Relaxed structures from a DFT study of interstitial H in amorphous Sn-Zn oxide (Sn:Zn = 1:2)

They can include metastable forms and reference structures, such as a clean host or a free molecule. Learned potentials proposed many of the starting structures, and made any amorphous part.

A periodic cell (HO88Sn22Zn44, charge +1), relaxed in r2SCAN:
155
Lattice="12.4303 0 0 0 12.4303 0 0 0 12.4303" pbc="T T T"
O 5.218 6.17 0.031
O 10.605 9.22 0.028
H 2.4 3.213 0.277
O 6.369 11.777 0.35
O 11.555 2.814 0.36
Zn 0.509 5.811 0.411
O 9.832 11.918 0.35
Zn 8.027 0.423 0.47
Zn 11.153 0.906 0.517
Sn 9.087 5.85 0.642
O 2.576 6.51 0.576
O 2.532 12.165 0.644
O 6.389 2.614 0.728
O 2 9.171 0.71
Sn 6.369 9.682 0.789
Zn 4.578 12.052 1.093
Zn 4.652 2.784 1.468
O 1.056 4.438 1.577
O 0.22 7.486 1.633
O 7.323 5.308 1.667
Sn 7.92 3.36 1.845
O 6.759 7.871 1.794
Sn 10.061 10.477 1.765
O 8.75 1.558 1.867
O 9.649 7.249 1.863
Zn 1.668 10.724 1.912
O 8.085 10.07 1.997
O 12.064 10.733 1.993
Sn 5.513 6.229 2.108
Sn 2.23 7.644 2.24
O 4.239 1.107 2.345
O 12.016 1.17 2.253
Sn 12.135 3.17 2.287
O 9.827 4.386 2.284
O 4.357 4.45 2.434
O 5.274 10.539 2.354
Zn 2.313 1.165 2.535
O 4.224 7.767 2.451
Zn 11.314 7.729 2.931
Zn 2.423 4.522 3.109
Sn 8.304 8.106 3.104
O 10.108 9.132 3.448
O 2.123 9.339 3.385
O 9.935 11.827 3.358
O 1.532 12.073 3.433
O 1.568 2.717 3.459
Zn 6.877 10.784 3.483
Zn 4.097 9.671 3.578
Zn 8.7 0.886 3.664
Sn 11.911 12.108 3.655
O 7.33 3.284 3.772
O 2.276 6.356 3.857
Zn 5.114 0.781 4.111
O 11.582 3.597 4.149
Sn 10.098 5.162 4.131
O 5.533 5.961 4.229
O 11.6 6.404 4.228
Zn 5.495 3.939 4.253
O 8.486 6.465 4.279
O 6.955 0.004 4.397
O 7.433 9.233 4.477
O 4.15 11.629 4.803
Zn 3.908 6.9 4.981
Zn 1.173 9.494 5.042
O 4.842 2.389 5.089
O 11.966 10.618 5.097
Zn 2.346 12.364 5.146
O 11.944 0.925 5.271
O 4.328 8.874 5.331
Zn 10.116 9.738 5.339
Zn 0.691 6.138 5.402
Sn 0.602 2.721 5.463
Zn 7.057 5.978 5.533
O 8.83 1.33 5.595
Zn 8.051 3.13 5.687
O 1.602 4.449 5.772
O 9.546 4.448 5.836
Zn 6.225 8.746 5.82
O 2.045 1.495 6.204
O 0.916 7.963 6.165
Sn 7.645 12.195 6.324
O 2.071 10.756 6.389
O 9.107 10.907 6.529
Zn 10.52 1.434 6.611
O 6.721 4.304 6.551
O 10.095 8.235 6.6
Sn 4.134 10.704 6.617
Zn 3.911 2.031 6.656
O 6.241 10.671 6.734
Zn 0.114 11.465 6.782
O 6.644 7.29 6.942
O 3.621 6.483 6.98
O 11.735 2.938 7.064
Zn 2.863 4.754 7.176
O 11.89 5.966 7.332
Zn 2.55 8.117 7.388
O 4.043 0.155 7.597
Zn 8.574 7.544 7.572
Sn 10.559 4.503 7.673
Sn 11.784 7.957 7.659
O 9.013 3.088 7.888
O 7.126 0.736 8.003
O 4.133 9.254 8.018
O 11.867 9.984 7.992
O 3.447 3.23 8.112
Zn 10.08 10.867 8.215
Zn 2.254 0.427 8.309
O 10.044 0.461 8.278
O 8.985 5.747 8.281
Zn 5.029 7.033 8.344
O 0.424 0.048 8.352
Sn 7.399 4.547 8.41
Zn 6.584 9.817 8.496
O 1.169 8.024 8.801
Zn 5.388 0.42 9.023
O 7.804 8.546 9.062
Sn 8.602 1.59 9.225
Zn 0.978 9.969 9.244
O 6.062 5.708 9.361
Zn 11.667 1 9.461
O 10.645 7.885 9.561
O 11.18 4.529 9.687
O 5.698 11.03 9.67
O 7.42 3.194 9.855
O 2.572 11.017 9.852
O 9.556 10.582 10.031
O 2.055 1.379 10.146
Sn 3.27 2.952 10.086
Zn 2.119 6.798 10.056
O 3.858 7.664 10.119
Zn 4.153 9.754 10.091
O 4.894 1.836 10.282
Zn 11.362 6.338 10.343
O 10.243 1.974 10.411
O 2.7 4.852 10.396
Sn 9.077 8.681 10.622
O 7.737 0.748 10.88
Zn 7.154 11.325 10.892
Zn 6.545 6.359 11.072
O 0.352 10.279 11.118
Zn 10.918 11.127 11.239
O 12.188 0.316 11.335
Zn 6.462 2.349 11.291
O 0.532 7.069 11.289
Sn 1.652 12.096 11.269
Sn 10.493 3.674 11.37
O 8.376 6.882 11.477
O 7.664 9.616 11.693
Zn 3.597 5.133 12.129
Zn 3.847 7.823 12.131
O 4.761 9.473 12.072
O 10.936 5.548 12.19
O 8.731 3.97 12.306
O 3.312 3.129 12.368
Sn 0.178 8.744 12.389

A periodic cell (HO88Sn22Zn44, charge +1), relaxed in HSE06:
155
Lattice="12.4303 0 0 0 12.4303 0 0 0 12.4303" pbc="T T T"
O 5.213 6.177 0.032
O 10.639 9.244 0.08
H 2.418 3.233 0.282
O 11.509 2.824 0.383
Zn 0.499 5.811 0.411
O 6.386 11.769 0.366
O 9.833 11.913 0.377
Zn 8.037 0.435 0.471
Zn 11.147 0.908 0.511
O 2.571 6.522 0.569
O 6.4 2.623 0.708
Sn 9.082 5.852 0.651
O 1.984 9.164 0.733
O 2.529 12.141 0.66
Sn 6.387 9.68 0.797
Zn 4.591 12.033 1.12
Zn 4.664 2.773 1.45
O 1.101 4.394 1.5
O 7.294 5.314 1.633
O 0.226 7.471 1.644
Sn 7.907 3.377 1.836
O 9.628 7.27 1.845
O 6.753 7.881 1.813
Sn 10.069 10.48 1.789
O 8.732 1.58 1.872
Zn 1.651 10.71 1.939
O 8.098 10.064 1.997
O 12.059 10.731 2.037
Sn 5.514 6.23 2.105
O 12.077 1.143 2.217
Sn 2.232 7.641 2.233
O 4.251 1.105 2.349
Sn 12.223 3.127 2.259
O 9.743 4.436 2.271
O 4.373 4.451 2.416
O 4.22 7.751 2.44
O 5.288 10.523 2.358
Zn 2.325 1.139 2.539
Zn 11.293 7.719 2.916
Zn 2.441 4.532 3.06
Sn 8.305 8.109 3.104
O 1.582 2.726 3.423
O 2.128 9.317 3.392
O 9.95 11.843 3.355
O 1.533 12.064 3.45
O 10.103 9.134 3.453
Zn 6.889 10.781 3.483
Zn 4.104 9.646 3.572
Zn 8.703 0.892 3.665
Sn 11.919 12.12 3.659
O 7.319 3.294 3.754
O 2.272 6.352 3.832
Zn 5.119 0.79 4.134
O 11.593 3.618 4.062
Sn 10.086 5.154 4.106
Zn 5.486 3.926 4.243
O 5.524 5.957 4.217
O 11.566 6.405 4.226
O 8.489 6.469 4.266
O 6.964 12.428 4.409
O 7.438 9.227 4.471
O 4.156 11.628 4.811
Zn 3.903 6.891 4.977
Zn 1.172 9.502 5.046
O 4.854 2.39 5.124
O 11.976 10.651 5.116
O 11.905 0.985 5.211
Zn 2.348 12.354 5.16
O 4.33 8.871 5.334
Zn 10.128 9.753 5.345
Sn 0.584 2.737 5.431
Zn 0.667 6.154 5.385
Zn 7.052 5.975 5.516
O 8.82 1.332 5.6
Zn 8.054 3.137 5.668
O 9.573 4.429 5.809
O 1.563 4.462 5.755
Zn 6.226 8.757 5.814
O 2.028 1.527 6.111
O 0.905 7.969 6.172
Sn 7.655 12.2 6.322
O 2.091 10.744 6.398
O 9.107 10.922 6.536
Zn 10.521 1.45 6.607
O 6.743 4.309 6.556
O 10.107 8.262 6.623
Sn 4.145 10.704 6.605
Zn 3.849 2.03 6.657
O 6.243 10.686 6.727
Zn 0.147 11.443 6.818
O 6.648 7.292 6.922
O 11.734 2.967 7.03
O 3.606 6.473 6.983
Zn 2.803 4.751 7.179
O 11.874 5.981 7.354
Zn 2.557 8.12 7.397
O 4.035 0.143 7.596
Zn 8.575 7.546 7.57
Sn 10.562 4.508 7.663
Sn 11.787 7.963 7.664
O 9.035 3.091 7.892
O 7.155 0.729 8.001
O 4.147 9.275 8.011
O 11.877 9.983 8.023
O 3.383 3.227 8.12
O 8.986 5.74 8.249
Zn 10.079 10.871 8.227
O 0.447 0.106 8.323
O 10.058 0.47 8.287
Zn 5.05 6.987 8.308
Zn 2.303 0.298 8.442
Sn 7.421 4.537 8.4
Zn 6.546 9.825 8.489
O 1.165 8.01 8.8
Zn 5.409 0.436 8.999
O 7.782 8.558 9.046
Sn 8.622 1.593 9.225
Zn 0.961 9.922 9.301
O 6.094 5.698 9.351
Zn 11.68 1.001 9.467
O 10.619 7.883 9.565
O 11.151 4.532 9.692
O 5.687 11.044 9.675
O 7.437 3.187 9.832
O 2.543 11.031 9.874
O 9.57 10.555 10.042
Sn 3.252 2.944 10.085
Zn 2.115 6.798 10.079
O 3.844 7.681 10.124
Zn 4.152 9.757 10.097
O 2.076 1.355 10.216
O 4.896 1.871 10.243
O 10.246 1.985 10.419
O 2.699 4.835 10.4
Zn 11.34 6.341 10.353
Sn 9.041 8.673 10.594
O 7.746 0.748 10.87
Zn 7.127 11.33 10.91
Zn 6.553 6.332 11.079
O 0.369 10.272 11.162
O 12.181 0.295 11.335
Zn 6.467 2.349 11.267
O 0.512 7.086 11.297
Zn 10.907 11.09 11.283
Sn 1.633 12.083 11.316
Sn 10.479 3.682 11.374
O 8.38 6.887 11.482
O 7.664 9.611 11.693
Zn 3.589 5.134 12.134
Zn 3.879 7.821 12.133
O 4.779 9.481 12.09
O 10.926 5.544 12.199
O 8.724 3.991 12.29
O 3.321 3.13 12.364
Sn 0.177 8.734 12.417

A periodic cell (HO88Sn22Zn44, charge +1), relaxed in r2SCAN:
155
Lattice="12.4303 0 0 0 12.4303 0 0 0 12.4303" pbc="T T T"
O 10.574 9.197 0.028
O 5.223 6.102 0.071
O 11.519 2.784 0.374
Zn 0.48 5.825 0.4
O 6.364 11.736 0.373
O 9.8 11.889 0.358
Zn 7.978 0.468 0.505
Zn 11.098 0.89 0.544
O 2.636 6.573 0.549
Sn 9.103 5.833 0.657
O 1.982 9.232 0.716
O 2.528 12.209 0.669
O 6.519 2.438 0.753
Sn 6.356 9.651 0.801
Zn 4.589 12.047 1.121
Zn 4.699 2.714 1.323
O 0.986 4.472 1.572
O 0.215 7.522 1.615
O 7.347 5.263 1.692
Sn 10.048 10.464 1.779
O 8.866 1.54 1.878
Sn 7.982 3.321 1.856
O 9.646 7.237 1.879
O 6.691 7.847 1.865
Zn 1.643 10.754 1.917
O 8.075 10.019 2.011
O 12.051 10.715 2.008
Sn 5.527 6.148 2.137
Sn 2.263 7.724 2.159
O 12.009 1.141 2.26
Sn 12.141 3.14 2.273
O 9.871 4.385 2.286
Zn 2.311 1.143 2.433
O 4.264 1.104 2.355
O 4.416 4.359 2.442
O 5.25 10.486 2.37
Zn 2.499 4.392 2.895
O 4.142 7.493 2.853
Zn 11.321 7.724 2.94
Sn 8.298 8.088 3.12
O 1.579 2.69 3.422
O 2.133 9.334 3.405
O 9.935 11.796 3.388
O 1.541 12.077 3.436
O 10.113 9.109 3.464
Zn 6.868 10.758 3.491
H 0.923 6.078 3.554
O 1.898 6.218 3.557
Zn 8.72 0.882 3.676
Zn 4.042 9.82 3.686
Sn 11.916 12.093 3.672
O 7.42 3.22 3.79
Zn 5.133 0.777 4.102
O 11.598 3.567 4.149
Sn 10.14 5.141 4.132
O 11.7 6.349 4.208
Zn 5.577 3.863 4.275
O 5.663 5.849 4.257
O 8.558 6.467 4.308
O 6.976 12.413 4.4
O 7.472 9.235 4.505
O 4.154 11.639 4.814
Zn 4.237 7 5.007
O 4.93 2.344 5.148
Zn 1.159 9.474 5.059
O 11.963 10.607 5.12
Zn 2.353 12.407 5.143
O 11.997 0.915 5.288
O 4.406 8.947 5.377
Zn 10.114 9.731 5.35
Sn 0.631 2.735 5.455
O 8.877 1.302 5.608
Zn 7.159 5.945 5.579
Zn 8.109 3.103 5.729
Zn 0.528 6.085 5.741
O 1.593 4.479 5.819
O 9.579 4.467 5.853
Zn 6.31 8.819 5.907
O 2.098 1.546 6.212
O 0.904 7.96 6.212
Sn 7.669 12.19 6.329
O 2.068 10.773 6.352
Zn 10.571 1.406 6.628
O 6.761 4.277 6.575
O 10.12 8.233 6.635
O 9.102 10.874 6.559
Zn 3.991 2.075 6.718
Sn 4.123 10.737 6.657
O 6.248 10.696 6.784
Zn 0.15 11.463 6.803
O 3.666 6.497 6.91
O 6.657 7.28 6.947
O 11.753 2.948 7.057
Zn 2.921 4.755 7.191
O 11.856 5.992 7.425
Zn 2.571 8.109 7.406
O 4.037 0.169 7.603
Zn 8.598 7.521 7.603
Sn 10.553 4.472 7.707
Sn 11.781 8.011 7.744
O 9.019 3.057 7.886
O 7.155 0.723 8.009
O 4.085 9.293 8.037
O 11.887 10.023 8.05
O 3.459 3.242 8.168
Zn 10.079 10.869 8.243
O 0.454 0.085 8.35
O 10.068 0.448 8.291
Zn 2.24 0.636 8.259
O 8.988 5.721 8.302
Sn 7.408 4.509 8.443
Zn 5.048 7.005 8.365
Zn 6.636 9.82 8.536
O 1.187 8.033 8.83
Zn 5.408 0.363 9.008
O 7.833 8.525 9.082
Sn 8.616 1.564 9.245
Zn 1.031 9.986 9.284
O 6.075 5.67 9.381
Zn 11.689 0.996 9.48
O 10.656 7.879 9.595
O 11.187 4.513 9.698
O 5.725 10.997 9.708
O 7.496 3.196 9.916
O 2.597 10.992 9.938
Zn 2.125 6.737 10.036
O 3.897 7.628 10.021
O 2.1 1.4 10.144
Zn 4.162 9.747 10.109
O 9.531 10.576 10.053
O 4.977 1.815 10.162
Sn 3.348 2.975 10.194
O 10.257 1.965 10.409
O 2.631 4.875 10.403
Zn 11.388 6.32 10.35
Sn 9.086 8.666 10.666
O 7.762 0.719 10.895
Zn 7.206 11.304 10.915
Zn 6.561 6.253 11.117
O 0.318 10.296 11.124
Zn 10.908 11.145 11.244
Zn 6.437 2.315 11.282
O 0.539 7.08 11.3
Sn 1.67 12.155 11.27
O 12.19 0.332 11.355
Sn 10.496 3.658 11.376
O 8.375 6.857 11.501
O 7.651 9.579 11.714
Zn 3.996 7.654 11.982
O 4.752 9.377 12.098
O 3.619 3.136 12.217
O 10.936 5.54 12.186
O 8.745 3.96 12.325
Zn 3.439 5.007 12.261
Sn 0.162 8.763 12.377

A periodic cell (HO88Sn22Zn44, charge +1), relaxed in HSE06:
155
Lattice="12.4303 0 0 0 12.4303 0 0 0 12.4303" pbc="T T T"
O 5.227 6.122 0.073
O 10.598 9.211 0.068
O 11.487 2.793 0.396
Zn 0.466 5.823 0.409
O 6.384 11.73 0.392
O 9.82 11.888 0.384
Zn 8.003 0.474 0.501
Zn 11.131 0.883 0.532
O 2.632 6.576 0.538
O 6.524 2.461 0.741
Sn 9.1 5.831 0.668
O 1.971 9.216 0.725
O 2.522 12.189 0.657
Sn 6.376 9.651 0.815
Zn 4.597 12.027 1.131
Zn 4.704 2.715 1.31
O 1.012 4.44 1.532
O 0.22 7.514 1.618
O 7.326 5.268 1.668
Sn 10.061 10.464 1.797
O 8.842 1.557 1.891
Sn 7.972 3.334 1.852
O 9.629 7.245 1.871
O 6.694 7.857 1.884
Zn 1.63 10.742 1.919
O 8.093 10.015 2.015
O 12.05 10.717 2.041
Sn 5.528 6.157 2.134
Sn 2.262 7.714 2.149
O 12.065 1.124 2.237
O 4.268 1.1 2.343
Sn 12.202 3.11 2.26
O 9.808 4.42 2.281
Zn 2.317 1.123 2.434
O 4.426 4.37 2.429
O 5.265 10.478 2.378
O 4.137 7.485 2.827
Zn 2.507 4.401 2.874
Zn 11.305 7.71 2.927
Sn 8.303 8.089 3.124
O 1.591 2.692 3.415
O 2.136 9.313 3.4
O 9.956 11.807 3.384
O 1.546 12.069 3.446
O 1.893 6.214 3.538
O 10.113 9.108 3.466
Zn 6.883 10.753 3.494
H 0.922 6.082 3.557
Zn 8.725 0.88 3.68
Zn 4.043 9.805 3.686
Sn 11.927 12.099 3.674
O 7.416 3.239 3.779
Zn 5.135 0.773 4.104
O 11.603 3.575 4.092
Sn 10.131 5.133 4.115
Zn 5.573 3.861 4.246
O 5.654 5.856 4.25
O 11.683 6.337 4.196
O 8.564 6.468 4.301
O 6.982 12.404 4.416
O 7.481 9.227 4.503
O 4.157 11.633 4.822
Zn 4.243 6.994 5.029
O 4.922 2.35 5.134
Zn 1.159 9.474 5.056
O 11.971 10.629 5.129
O 11.978 0.956 5.245
Zn 2.352 12.399 5.153
Sn 0.616 2.742 5.436
O 4.407 8.939 5.379
Zn 10.124 9.738 5.359
O 8.869 1.301 5.615
Zn 7.152 5.946 5.57
Zn 8.115 3.11 5.716
Zn 0.488 6.093 5.744
O 1.559 4.482 5.817
O 9.605 4.453 5.835
Zn 6.31 8.832 5.902
O 2.08 1.558 6.187
O 0.889 7.965 6.222
O 2.08 10.763 6.348
Sn 7.675 12.194 6.333
Zn 10.572 1.412 6.627
O 6.778 4.279 6.584
O 9.099 10.886 6.566
Zn 3.978 2.074 6.698
O 10.13 8.251 6.659
Sn 4.125 10.743 6.657
O 6.245 10.708 6.781
Zn 0.176 11.424 6.834
O 3.651 6.482 6.932
O 6.659 7.287 6.936
O 11.751 2.966 7.036
Zn 2.873 4.742 7.204
O 11.838 6 7.44
Zn 2.572 8.109 7.414
O 4.023 0.168 7.593
Zn 8.597 7.525 7.612
Sn 10.553 4.471 7.704
Sn 11.78 8.013 7.757
O 9.035 3.059 7.89
O 7.171 0.719 8.006
O 4.088 9.308 8.029
O 11.891 10.015 8.077
Zn 2.226 0.69 8.247
O 3.411 3.212 8.166
O 0.448 0.119 8.327
O 10.066 0.454 8.299
O 8.988 5.712 8.278
Zn 10.076 10.87 8.254
Sn 7.424 4.504 8.436
Zn 5.049 6.974 8.367
Zn 6.612 9.829 8.532
O 1.178 8.018 8.832
Zn 5.406 0.372 8.99
O 7.819 8.537 9.081
Sn 8.623 1.567 9.244
Zn 1.024 9.953 9.325
O 6.105 5.663 9.379
Zn 11.683 0.994 9.487
O 10.634 7.875 9.6
O 11.156 4.511 9.705
O 5.716 11.008 9.709
O 7.504 3.19 9.895
O 3.892 7.643 10.028
O 2.58 10.981 9.96
O 4.982 1.838 10.137
Zn 2.125 6.741 10.059
Zn 4.158 9.756 10.115
O 9.547 10.553 10.065
O 2.115 1.392 10.163
Sn 3.348 2.969 10.193
O 10.25 1.973 10.419
O 2.654 4.867 10.377
Zn 11.364 6.318 10.363
Sn 9.064 8.665 10.653
O 7.769 0.718 10.888
Zn 7.171 11.31 10.937
Zn 6.576 6.242 11.123
O 0.323 10.287 11.156
O 12.203 0.318 11.344
Zn 6.445 2.313 11.268
O 0.521 7.084 11.305
Zn 10.907 11.109 11.28
Sn 1.672 12.152 11.27
Sn 10.483 3.658 11.385
O 8.387 6.863 11.512
O 7.654 9.577 11.721
Zn 4.008 7.674 11.992
O 4.774 9.391 12.12
O 3.633 3.145 12.199
Zn 3.461 5.021 12.233
O 10.927 5.53 12.196
O 8.741 3.976 12.318
Sn 0.161 8.75 12.39

A periodic cell (HO88Sn22Zn44, charge +1), relaxed in r2SCAN:
155
Lattice="12.4303 0 0 0 12.4303 0 0 0 12.4303" pbc="T T T"
O 10.607 9.197 0.055
O 11.586 2.792 0.421
O 6.417 11.78 0.399
O 9.907 11.918 0.391
Zn 8.09 0.419 0.499
Zn 0.396 5.758 0.505
Zn 11.296 0.865 0.58
O 2.488 6.298 0.625
O 2.581 12.035 0.563
Sn 9.071 5.81 0.658
O 2.051 9.04 0.711
O 6.419 2.504 0.786
H 2.975 5.479 0.809
Sn 6.378 9.696 0.839
Zn 4.579 12.103 1.004
Zn 4.568 2.964 1.103
O 7.336 5.273 1.682
O 0.217 7.506 1.678
Sn 10.116 10.473 1.803
O 8.784 1.532 1.938
Sn 7.899 3.305 1.884
O 0.831 4.556 1.882
O 9.677 7.158 1.916
O 6.769 7.888 1.874
Zn 1.728 10.742 1.88
Sn 5.517 6.229 1.994
O 8.136 10.058 2.009
O 12.127 10.762 1.993
O 4.214 1.241 2.182
O 4.178 7.753 2.189
O 4.303 4.489 2.333
Sn 2.191 7.609 2.322
O 11.976 1.214 2.379
Sn 11.927 3.214 2.408
O 9.902 4.284 2.401
O 5.3 10.561 2.4
Zn 2.405 1.312 2.762
Zn 11.331 7.64 3.006
Sn 8.348 8.08 3.124
Zn 2.365 4.504 3.187
O 2.129 9.346 3.395
O 9.985 11.789 3.419
O 10.163 9.096 3.451
Zn 6.937 10.771 3.49
O 1.593 12.118 3.455
Zn 4.066 9.79 3.63
Zn 8.741 0.841 3.714
O 1.573 2.765 3.676
Sn 11.969 12.101 3.709
O 7.306 3.329 3.81
O 2.31 6.344 3.922
Zn 5.106 0.743 3.974
Zn 5.406 3.913 4.099
O 5.512 5.957 4.162
Sn 10.093 5.129 4.251
O 11.617 6.349 4.331
O 8.493 6.439 4.307
O 11.536 3.535 4.351
O 6.946 12.424 4.41
O 7.564 9.258 4.512
O 4.168 11.596 4.813
O 4.765 2.35 4.941
Zn 3.92 6.817 5.05
Zn 1.173 9.443 5.074
O 11.987 10.579 5.108
Zn 2.378 12.339 5.218
O 4.37 8.836 5.31
Zn 10.094 9.726 5.348
O 12.006 0.854 5.399
Zn 7.025 5.898 5.491
O 8.8 1.331 5.627
Sn 0.622 2.725 5.612
Zn 0.666 6.048 5.577
Zn 7.975 3.116 5.727
Zn 6.274 8.737 5.75
O 9.453 4.462 5.945
O 1.595 4.431 6.094
O 0.887 7.92 6.203
O 2.082 1.467 6.33
Sn 7.616 12.164 6.342
O 2.095 10.689 6.403
O 9.115 10.922 6.535
Zn 10.489 1.412 6.623
Zn 4.021 2.032 6.609
O 6.648 4.296 6.609
O 10.033 8.242 6.661
Sn 4.148 10.614 6.656
O 6.26 10.584 6.768
Zn 0.12 11.483 6.791
O 6.705 7.281 6.892
O 3.602 6.431 6.989
O 11.683 2.89 7.183
O 11.784 5.96 7.395
Zn 2.511 8.026 7.444
O 4.061 0.06 7.564
Zn 2.784 4.728 7.646
Zn 8.577 7.483 7.671
Sn 11.746 7.961 7.69
Sn 10.488 4.465 7.766
O 7.111 0.676 8.029
O 8.93 3.07 7.964
O 11.838 9.989 7.975
Zn 5.11 7.025 8.089
O 4.175 9.101 8.06
Zn 2.261 0.548 8.244
O 3.789 3.097 8.153
Zn 10.085 10.886 8.219
O 10.04 0.457 8.306
O 8.889 5.694 8.417
O 0.468 12.386 8.444
Sn 7.292 4.498 8.484
Zn 6.609 9.684 8.52
O 1.115 8.053 8.826
Zn 5.362 0.283 9.013
Zn 0.957 10.027 9.218
Sn 8.565 1.553 9.267
O 7.705 8.347 9.268
Zn 11.679 1.013 9.448
O 5.929 5.773 9.424
O 10.64 7.878 9.573
O 11.143 4.51 9.75
O 2.673 4.917 9.69
O 5.724 10.902 9.662
O 2.606 10.946 9.847
O 7.251 3.108 9.877
O 9.572 10.581 10.043
O 2.058 1.419 10.123
Sn 3.426 2.882 10.113
Zn 1.947 6.769 10.068
Zn 4.146 9.683 10.149
O 4.846 1.466 10.417
O 10.234 1.949 10.422
Zn 11.285 6.317 10.397
O 3.703 7.558 10.377
Sn 9.162 8.721 10.713
O 7.776 0.69 10.924
Zn 4.283 5.568 10.88
Zn 6.709 6.87 10.885
Zn 7.088 11.304 10.935
O 0.349 10.267 11.133
Zn 10.948 11.175 11.239
Sn 1.703 12.101 11.203
O 12.235 0.326 11.34
Zn 6.365 2.207 11.34
Sn 10.508 3.609 11.428
O 0.463 7.028 11.363
O 8.532 6.904 11.503
O 7.649 9.572 11.721
O 3.981 3.766 11.812
O 4.777 9.582 12.101
O 10.923 5.491 12.244
O 5.379 6.453 12.333
O 8.752 3.916 12.372
Zn 3.825 7.935 12.35
Sn 0.189 8.739 12.403

A periodic cell (HO88Sn22Zn44, charge +1), relaxed in HSE06:
155
Lattice="12.4303 0 0 0 12.4303 0 0 0 12.4303" pbc="T T T"
Zn 3.837 8.069 0.01
O 10.671 9.228 0.134
O 11.536 2.789 0.406
O 6.468 11.782 0.426
O 9.934 11.915 0.422
Zn 8.143 0.413 0.482
Zn 0.385 5.73 0.526
Zn 11.342 0.848 0.574
Sn 9.058 5.836 0.62
O 2.586 12.012 0.565
O 2.457 6.193 0.675
O 2.042 9.021 0.729
O 6.401 2.577 0.753
Sn 6.433 9.703 0.836
H 2.9 5.399 1.007
Zn 4.598 12.055 1.029
Zn 4.541 2.94 1.115
O 7.345 5.294 1.662
O 0.231 7.492 1.684
Sn 10.148 10.464 1.819
O 8.755 1.563 1.932
Sn 7.878 3.328 1.864
O 0.78 4.507 1.912
O 9.664 7.159 1.882
O 6.763 7.884 1.862
Zn 1.71 10.746 1.892
Sn 5.509 6.216 2.018
O 8.165 10.037 1.999
O 12.137 10.808 2.034
O 4.157 7.731 2.114
O 4.225 1.214 2.191
O 4.3 4.483 2.349
Sn 2.183 7.604 2.325
O 11.989 1.24 2.384
Sn 11.827 3.219 2.381
O 9.9 4.271 2.413
O 5.322 10.537 2.4
Zn 2.408 1.313 2.762
Zn 11.316 7.621 2.984
Sn 8.351 8.075 3.102
Zn 2.307 4.499 3.235
O 10.163 9.085 3.437
O 2.139 9.338 3.39
O 9.999 11.794 3.415
Zn 6.956 10.759 3.485
O 1.592 12.132 3.47
Zn 8.744 0.832 3.694
O 1.649 2.748 3.749
Zn 4.056 9.837 3.651
Sn 11.975 12.125 3.713
O 7.294 3.366 3.78
O 2.324 6.353 3.908
Zn 5.118 0.746 3.988
Zn 5.379 3.894 4.07
O 5.503 5.971 4.144
Sn 10.109 5.123 4.247
O 11.552 3.53 4.334
O 11.619 6.339 4.315
O 8.522 6.428 4.265
O 6.963 12.412 4.407
O 7.555 9.229 4.485
O 4.157 11.608 4.818
O 4.81 2.342 4.979
Zn 3.913 6.834 5.051
Zn 1.181 9.46 5.075
O 11.999 10.6 5.098
Zn 2.367 12.357 5.231
O 4.349 8.847 5.314
Zn 10.125 9.739 5.338
O 12.01 0.866 5.397
Zn 7.045 5.865 5.428
O 8.802 1.329 5.612
Sn 0.635 2.731 5.597
Zn 0.643 6.065 5.6
Zn 7.983 3.111 5.681
Zn 6.254 8.761 5.736
O 9.479 4.449 5.928
O 1.577 4.444 6.095
O 0.912 7.932 6.206
Sn 7.63 12.17 6.329
O 2.063 1.472 6.353
O 2.102 10.703 6.405
O 9.106 10.919 6.524
Zn 10.489 1.443 6.621
Zn 3.993 2.055 6.616
O 6.689 4.286 6.601
O 10.097 8.224 6.604
O 6.242 10.623 6.723
Sn 4.143 10.653 6.661
O 6.728 7.258 6.796
Zn 0.119 11.492 6.792
O 3.606 6.435 7.002
O 11.706 2.912 7.16
O 11.813 5.977 7.418
Zn 2.56 8.069 7.447
O 4.06 0.082 7.564
Zn 8.601 7.477 7.562
Sn 10.528 4.472 7.748
Zn 2.728 4.751 7.674
Sn 11.767 7.979 7.68
O 8.99 3.058 7.949
O 7.146 0.68 8.013
Zn 5.217 6.826 7.987
O 11.821 9.993 7.959
O 4.194 9.162 8.06
O 3.694 3.111 8.164
Zn 10.061 10.878 8.223
O 10.059 0.455 8.3
Zn 2.258 0.576 8.263
Sn 7.39 4.473 8.444
O 8.946 5.699 8.353
Zn 6.519 9.716 8.485
O 0.484 12.353 8.47
O 1.123 8.099 8.803
Zn 5.376 0.322 8.997
O 7.778 8.467 9.059
Zn 0.934 10.078 9.216
Sn 8.598 1.545 9.255
O 6.047 5.72 9.348
Zn 11.682 0.966 9.477
O 10.635 7.877 9.574
O 11.126 4.505 9.747
O 2.626 4.938 9.74
O 5.708 10.944 9.665
O 7.36 3.127 9.872
O 2.605 10.962 9.867
Sn 3.406 2.905 10.12
Zn 1.913 6.839 10.052
O 9.608 10.556 10.056
O 2.09 1.404 10.153
Zn 4.136 9.705 10.163
O 4.894 1.576 10.358
O 10.242 1.945 10.421
Zn 11.278 6.316 10.393
O 3.626 7.598 10.537
Sn 9.066 8.695 10.579
O 7.792 0.692 10.907
Zn 7.065 11.316 10.945
Zn 6.627 6.533 10.989
Zn 3.909 5.594 11.22
O 0.38 10.242 11.152
Sn 1.715 12.095 11.218
O 12.254 0.289 11.348
Zn 6.42 2.234 11.315
Zn 10.957 11.088 11.301
Sn 10.484 3.608 11.411
O 0.448 7.016 11.378
O 8.461 6.89 11.455
O 7.658 9.567 11.687
O 3.793 3.703 11.887
O 4.822 9.668 12.122
O 10.901 5.485 12.236
O 8.749 3.941 12.367
O 5.321 6.347 12.39
Sn 0.198 8.715 12.405
